Relaxed structures: amorphous B77N23 at 1.759 g/cm³

A learned potential made each cell by melting and quenching, and DFT then relaxed it at 0 K.

A cell of the glass, at a fixed density (B77N23), relaxed in r2SCAN+rVV10:
100
Lattice="10.2911 0 0 0 10.2911 0 0 0 10.2911" pbc="T T T"
B 5.13 10.185 0.075
B 6.968 7.493 0.258
B 3.379 7.59 0.432
B 5.162 7.595 0.597
B 0.614 8.4 0.794
N 4.043 2.279 1.3
N 4.387 10.083 1.314
B 8.088 8.146 1.484
B 4.074 8.628 1.643
B 0.156 9.922 1.614
B 6.605 7.03 1.832
B 2.435 7.808 1.949
B 3.982 0.991 2.01
B 3.528 3.476 1.98
B 9.721 7.758 2.112
B 4.226 4.914 2.261
B 1.016 8.55 2.401
B 5.665 5.817 2.534
N 0.895 5.44 2.634
B 9.872 6.114 2.629
B 2.154 6.209 2.586
B 5.192 7.742 2.672
N 2.244 3.28 2.946
B 8.505 8.992 2.886
B 0.924 4.032 2.974
N 8.666 5.44 3.099
B 7.36 6.179 3.205
B 6.967 8.07 3.157
B 10.085 9.357 3.183
N 3.399 0.981 3.369
N 10.012 3.364 3.421
N 3.278 5.66 3.401
B 2.238 1.85 3.451
B 8.735 4.069 3.587
B 10.049 1.968 3.794
B 3.312 4.177 3.799
B 4.549 6.451 3.767
N 1.016 1.284 3.909
N 8.888 1.202 4.153
N 7.621 3.352 4.239
B 6.093 5.593 4.239
B 0.976 10.173 4.282
B 9.072 10.045 4.438
B 3.448 10.235 4.434
B 7.731 1.921 4.549
B 6.345 3.993 4.545
B 5.564 8.181 4.456
B 7.019 7.127 4.698
N 2.174 9.588 4.842
N 5.32 3.275 5.258
B 3.863 3.42 5.254
B 4.77 9.509 5.335
N 6.724 1.26 5.366
B 5.386 6.618 5.368
B 2.329 8.286 5.523
B 4.069 7.823 5.627
B 6.359 10.193 5.643
B 8.587 9.287 5.891
B 7.952 7.654 6.034
B 5.877 2.243 6.054
N 3.04 2.741 6.23
B 1.038 7.627 6.435
B 9.597 8.212 6.826
B 7.143 9.083 6.873
B 5.565 6.105 7
B 4.3 8.723 7.093
B 2.467 2.102 7.204
B 5.543 9.903 7.189
B 0.376 6.515 7.287
B 6.881 7.251 7.347
N 5.66 2.305 7.465
B 8.689 9.666 7.557
N 9.489 5.752 7.712
B 8.559 6.955 7.667
N 5.27 5.012 7.837
B 2.982 8.157 7.831
B 9.202 4.46 7.855
N 8.9 3.208 7.977
B 8.837 1.92 8.136
B 5.278 3.532 8.1
B 5.922 8.458 8.085
B 5.467 1.061 8.178
N 1.871 1.432 8.246
B 1.498 7.493 8.325
N 8.783 0.615 8.354
B 9.067 8.337 8.654
B 7.508 7.501 9.015
B 1.351 0.756 9.226
B 2.951 7.036 9.19
B 4.774 4.999 9.263
B 0.27 8.398 9.446
N 4.804 3.56 9.467
N 5.103 1.114 9.587
B 9.026 10.031 9.566
B 6.052 8.805 9.782
B 1.729 7.76 9.98
B 4.229 6.315 10.058
B 7.785 8.999 10.212
B 4.627 2.354 10.254
B 0.327 10.173 10.278

A cell of the glass, at a fixed density (B77N23), relaxed in r2SCAN+rVV10:
100
Lattice="10.2911 0 0 0 10.2911 0 0 0 10.2911" pbc="T T T"
B 6.374 9.591 0.074
B 0.528 1.265 0.15
N 7.353 0.362 0.288
N 9.501 0.859 0.44
B 4.78 9.686 0.617
B 3.392 0.203 0.685
B 1.228 7.467 0.748
N 2.569 7.718 0.666
B 7.228 8.084 0.755
B 8.593 10.101 0.87
N 2.373 2.976 0.977
B 1.772 1.677 1.178
N 4.199 4.699 1.307
N 4.993 7.167 1.309
B 10.03 7.288 1.302
B 8.377 6.924 1.481
B 8.819 8.613 1.658
B 3.461 3.52 1.799
B 5.827 8.471 1.788
N 2.535 0.62 1.947
B 3.51 7.463 1.881
B 4.734 5.845 2.136
B 7.437 7.956 2.545
B 0.167 8.314 2.457
B 4.747 9.647 2.456
B 2.229 9.621 2.591
B 7.483 6.193 2.747
N 3.516 8.819 2.768
N 3.841 2.671 2.902
B 5.126 2.17 3.2
N 1.057 9.06 3.234
N 4.809 0.648 3.308
B 3.326 1.29 3.284
B 3.353 6.29 3.309
B 5.843 5.671 3.521
N 6.314 2.76 3.714
B 6.555 4.199 3.875
B 2.108 5.43 3.914
B 6.842 7.021 4.053
B 7.997 5.394 4.185
B 3.447 8.348 4.264
B 7.177 1.798 4.397
B 5.452 0.016 4.534
B 2.341 7.001 4.543
N 2.572 0.977 4.558
B 1.665 8.656 4.592
N 6.818 0.43 4.709
B 1.118 4.411 4.736
B 8.459 3.907 4.813
N 8.382 2.453 4.902
B 1.53 1.731 5.16
B 9.479 5.227 5.203
B 0.9 6.045 5.185
B 2.686 9.872 5.207
N 1.132 3.167 5.371
B 7.36 7.955 5.356
B 4.434 9.208 5.411
B 7.65 9.768 5.562
B 9.255 1.689 5.684
B 1.249 7.483 5.802
B 8.194 6.193 5.89
B 0.3 1.053 6.183
B 9.086 0.079 6.393
B 1.534 9.035 6.381
B 0.29 2.833 6.596
B 8.836 4.704 6.748
B 6.663 8.821 6.728
B 3.293 9.165 6.732
B 7.449 7.269 6.916
B 4.966 9.442 7.193
B 0.387 9.965 7.32
B 7.55 10.264 7.342
N 9.658 3.711 7.383
B 7.461 5.626 7.41
B 5.256 0.804 7.535
B 1.286 1.472 7.475
N 6.656 1.126 7.707
B 9.065 9.46 7.847
N 4.193 1.723 7.898
B 2.895 1.019 8.077
B 7.765 8.43 8.183
B 6.99 2.405 8.295
N 5.983 3.47 8.355
B 3.645 9.221 8.402
B 4.558 3.015 8.451
B 6.271 4.922 8.543
B 9.579 2.933 8.631
B 1.166 0.546 8.851
B 0.925 2.363 9.004
N 8.292 2.406 9.057
N 3.644 3.757 9.309
B 5.052 8.788 9.369
B 2.651 10.221 9.437
N 5.416 5.587 9.55
B 6.692 8.146 9.456
B 2.371 3.16 9.806
B 8.294 1.334 10.017
B 3.338 8.781 10.106
B 4.386 4.697 10.172
B 5.552 6.904 10.152

A cell of the glass, at a fixed density (B77N23), relaxed in r2SCAN+rVV10:
100
Lattice="10.2911 0 0 0 10.2911 0 0 0 10.2911" pbc="T T T"
B 6.686 8.244 0.03
B 1.516 1.272 0.132
N 8.108 3.455 0.137
B 8.589 4.745 0.089
B 9.963 9.823 0.402
B 4.405 9.546 0.67
B 9.834 1.402 0.811
B 5.7 2.295 0.999
B 8.57 6.975 1.108
N 8.272 5.591 1.203
B 3.969 2.646 1.27
B 7.12 3.185 1.252
B 6.378 9.332 1.293
B 2.498 1.541 1.506
B 0.895 2.3 1.491
B 6.149 0.761 1.598
B 4.345 8.234 1.685
B 3.224 4.096 1.897
B 10.078 8.896 1.9
B 9.136 0.159 1.981
B 3.736 5.669 1.995
N 4.043 6.933 2.004
B 1.545 3.868 2.083
N 9.388 7.591 2.066
B 4.844 9.759 2.224
B 7.462 10.267 2.268
B 10.203 1.354 2.458
B 4.93 1.611 2.516
B 8.339 4.875 2.486
N 7.582 3.637 2.576
B 1.502 1.181 2.873
B 0.259 10.109 3.046
B 9.864 6.705 3.093
B 6.673 1.213 3.294
B 1.105 8.695 3.345
N 1.169 4.282 3.431
N 9.295 5.415 3.424
B 2.54 3.927 3.573
B 4.974 0.236 3.678
B 7.139 2.839 3.72
N 0.716 7.319 3.786
B 10.151 4.376 4.068
B 4.128 1.558 4.161
B 2.273 1.404 4.308
B 1.538 9.973 4.252
B 6.517 10.245 4.391
B 3.159 2.832 4.75
N 7.157 3.446 5.08
B 0.833 7.295 5.128
N 9.715 3.632 5.202
B 5.237 0.722 5.398
B 4.655 2.429 5.562
B 1.78 0.467 5.684
B 1.777 2.184 5.826
B 8.359 3.832 5.754
B 5.913 3.458 5.854
B 6.467 9.753 5.852
B 0.481 3.242 6.163
N 0.742 7.343 6.432
B 3.223 2.749 6.563
B 4.428 1.329 6.888
B 10.095 8.128 6.945
N 5.716 4.332 7.01
B 2.482 1.126 7.118
N 8.263 4.373 7.1
B 7.293 9.431 7.241
N 0.463 3.97 7.443
N 3.121 3.961 7.413
B 6.945 4.851 7.541
B 4.381 4.665 7.645
B 8.918 8.849 7.731
B 9.472 4.553 7.849
B 8.378 0.128 7.912
B 1.812 4.429 7.931
B 3.699 0.448 8.04
B 6.843 0.523 8.278
B 5.27 1.15 8.487
N 4.318 5.843 8.495
N 6.888 5.936 8.496
N 1.754 5.582 8.819
B 5.568 6.495 8.829
B 2.241 0.856 8.914
B 8.198 1.166 9.031
B 2.998 6.366 8.955
B 9.633 9.969 8.981
N 9.348 5.452 9.101
B 8.08 6.413 9.078
B 0.478 6.183 9.229
N 2.925 7.719 9.485
B 9.361 8.353 9.544
B 4.104 0.301 9.638
N 0.386 7.542 9.558
N 5.551 7.694 9.603
B 1.606 8.386 9.613
B 1.059 10.033 9.558
B 4.792 1.935 9.94
B 4.214 8.232 9.967
B 8.705 2.168 10.128
N 8.106 7.563 10.067
B 3.153 1.63 10.258

A cell of the glass, at a fixed density (B77N23), relaxed in r2SCAN+rVV10:
100
Lattice="10.2911 0 0 0 10.2911 0 0 0 10.2911" pbc="T T T"
B 6.983 4.223 0.054
B 7.893 2.774 0.4
B 6.191 6.222 0.52
B 2.481 1.217 0.718
N 9.163 2.231 0.91
N 4.088 4.778 0.867
B 3.828 3.511 1.093
B 3.825 1.992 1.484
N 5.328 6.642 1.667
B 4.159 5.815 1.902
B 2.014 1.077 2.344
B 9.603 2.484 2.411
B 5.304 7.878 2.379
B 5.189 1.4 2.494
N 5.061 10.287 2.493
B 6.129 9.309 2.713
N 9.527 3.921 2.764
B 3.81 9.642 2.781
N 3.993 8.246 2.914
N 0.863 1.851 2.985
B 8.333 4.692 2.96
N 3.206 5.99 3.002
N 2.514 10.221 3.036
N 6.406 1.929 3.141
B 0.295 4.792 3.239
B 8.78 6.225 3.341
B 2.945 7.389 3.284
B 7.562 0.936 3.358
N 8.906 1.449 3.372
N 7.332 9.703 3.388
N 6.996 4.511 3.493
N 1.577 4.207 3.643
N 10.21 6.2 3.569
B 10.158 0.861 3.689
B 1.718 2.805 3.838
B 6.236 3.304 3.767
N 7.686 7.051 3.792
B 1.564 9.411 3.771
N 1.747 7.968 3.864
B 2.629 5.143 4.029
B 6.772 5.891 4.096
B 0.421 7.422 4.135
B 7.939 8.534 4.13
N 0.297 9.937 4.243
N 2.732 2.277 4.738
N 5.091 3.481 4.692
B 9.823 8.763 4.881
N 5.69 5.944 5.079
B 4.125 2.476 5.168
B 4.754 4.796 5.214
B 3.16 5.237 5.739
B 8.303 8.849 5.882
B 5.585 7.005 6.038
B 2.638 1.751 6.098
N 4.067 1.632 6.39
B 2.143 6.243 6.54
B 6.894 8.089 6.493
B 9.821 8.669 6.637
B 1.53 4.676 6.717
B 3.79 6.677 6.671
N 1.411 1.817 6.875
B 0.795 3.121 6.867
B 8.395 7.422 6.994
B 0.663 6.068 7.121
B 6.69 1.097 7.246
B 10.133 4.476 7.219
B 9.181 5.932 7.226
B 7.356 9.771 7.193
B 4.98 1.301 7.476
B 9.396 3.056 7.647
B 9.213 10.127 7.557
B 3.372 7.873 7.724
B 0.776 0.88 7.797
B 9.983 7.322 7.757
B 8.608 4.486 7.854
B 4.809 6.981 7.92
B 7.878 2.01 8.008
B 6.087 2.504 8.24
B 7.175 8.29 8.227
B 9.536 1.478 8.307
B 10.153 8.898 8.423
B 3.002 9.246 8.518
B 5.963 4.114 8.835
B 7.393 5.03 8.82
B 8.373 9.389 8.842
B 4.252 0.058 8.866
B 5.838 5.858 8.867
B 8.667 7.61 8.937
B 1.244 9.869 8.856
B 4.465 8.426 8.967
B 5.304 1.278 9.227
B 5.872 7.605 9.155
B 8.384 0.717 9.262
B 6.999 1.741 9.515
B 2.628 0.112 9.724
B 7.475 6.567 9.705
B 1.122 0.748 10.21
B 3.945 1.104 10.246
B 9.843 1.374 10.247
B 5.327 4.769 10.231

A cell of the glass, at a fixed density (B77N23), relaxed in r2SCAN+rVV10:
100
Lattice="10.2911 0 0 0 10.2911 0 0 0 10.2911" pbc="T T T"
N 9.636 6.949 0.025
B 7.459 8.463 0.161
B 3.809 3.681 0.335
N 3.188 4.968 0.264
B 0.698 6.508 0.301
B 6.698 6.838 0.578
B 5.868 1.09 0.793
B 5.833 8.476 0.769
B 8.453 7.149 0.957
B 6.884 9.923 1.101
B 5.029 9.819 1.157
B 2.538 5.371 1.544
N 1.212 5.976 1.582
B 4.338 0.961 1.674
B 3.579 2.543 1.759
B 5.553 2.179 2.076
B 5.803 7.332 2.103
B 7.292 6.348 2.176
B 8.635 7.761 2.5
B 6.019 9.093 2.495
B 2.145 2.533 2.608
B 7.753 9.397 2.617
B 4.261 7.039 2.754
B 7.18 4.807 2.949
B 3.505 5.57 2.918
B 0.776 6.525 2.878
B 4.425 9.925 2.882
B 6.6 3.126 2.98
B 0.545 2.387 3.065
B 10.244 8.01 3.192
B 4.355 1.457 3.285
B 9.289 2.993 3.268
B 7.089 7.797 3.28
B 3.504 8.553 3.317
B 9.369 9.498 3.291
B 1.619 8.094 3.564
B 7.966 2.058 3.687
B 3.446 2.786 3.799
B 8.784 4.555 3.771
B 2.98 7.072 3.844
B 8.305 0.324 3.928
B 0.662 9.346 3.884
B 0.021 5.459 4.11
B 1.722 2.973 4.213
B 4.252 4.412 4.163
B 10.111 0.429 4.258
B 5.96 4.188 4.261
B 2.989 5.5 4.537
B 6.661 2.674 4.625
B 0.401 1.995 4.747
B 1.426 4.678 4.671
B 7.384 4.961 4.696
B 7.232 7.587 4.929
B 8.96 5.595 5.049
B 2.913 3.921 5.173
B 7.5 1.314 5.255
B 7.173 9.972 5.336
B 9.245 1.502 5.484
N 7.714 6.285 5.565
B 0.047 4.856 5.71
N 6.884 8.682 5.848
B 0.126 2.445 6.442
B 2.826 3.35 6.7
N 9.984 3.9 6.709
B 7.337 5.985 7.008
B 6.067 8.113 6.974
B 9.163 1.531 7.362
B 1.378 1.766 7.423
N 6.214 6.75 7.4
B 8.818 3.905 7.576
N 5.056 8.823 7.663
N 2.619 2.609 7.783
N 9.165 0.164 7.856
N 1.419 0.444 7.936
N 7.863 4.968 7.895
B 0.195 9.904 8.092
N 8.606 2.596 8.16
B 5.258 10.144 8.204
B 2.736 10.165 8.219
B 3.973 8.064 8.277
N 4 0.646 8.362
N 2.755 8.752 8.444
B 7.979 9.849 8.437
N 6.621 0.223 8.532
B 3.798 2.061 8.617
N 0.312 8.583 8.644
B 5.54 6.424 8.676
N 4.13 6.713 8.786
B 1.606 8.008 8.866
B 7.117 4.812 9.197
N 8.182 8.644 9.197
B 7.779 2.39 9.309
B 9.472 7.99 9.307
N 4.499 2.944 9.511
B 3.066 6.11 9.605
N 1.763 6.767 9.59
B 6.9 1.021 9.727
N 6.346 5.905 9.74
N 7.016 3.497 9.813
B 5.862 2.62 10.05
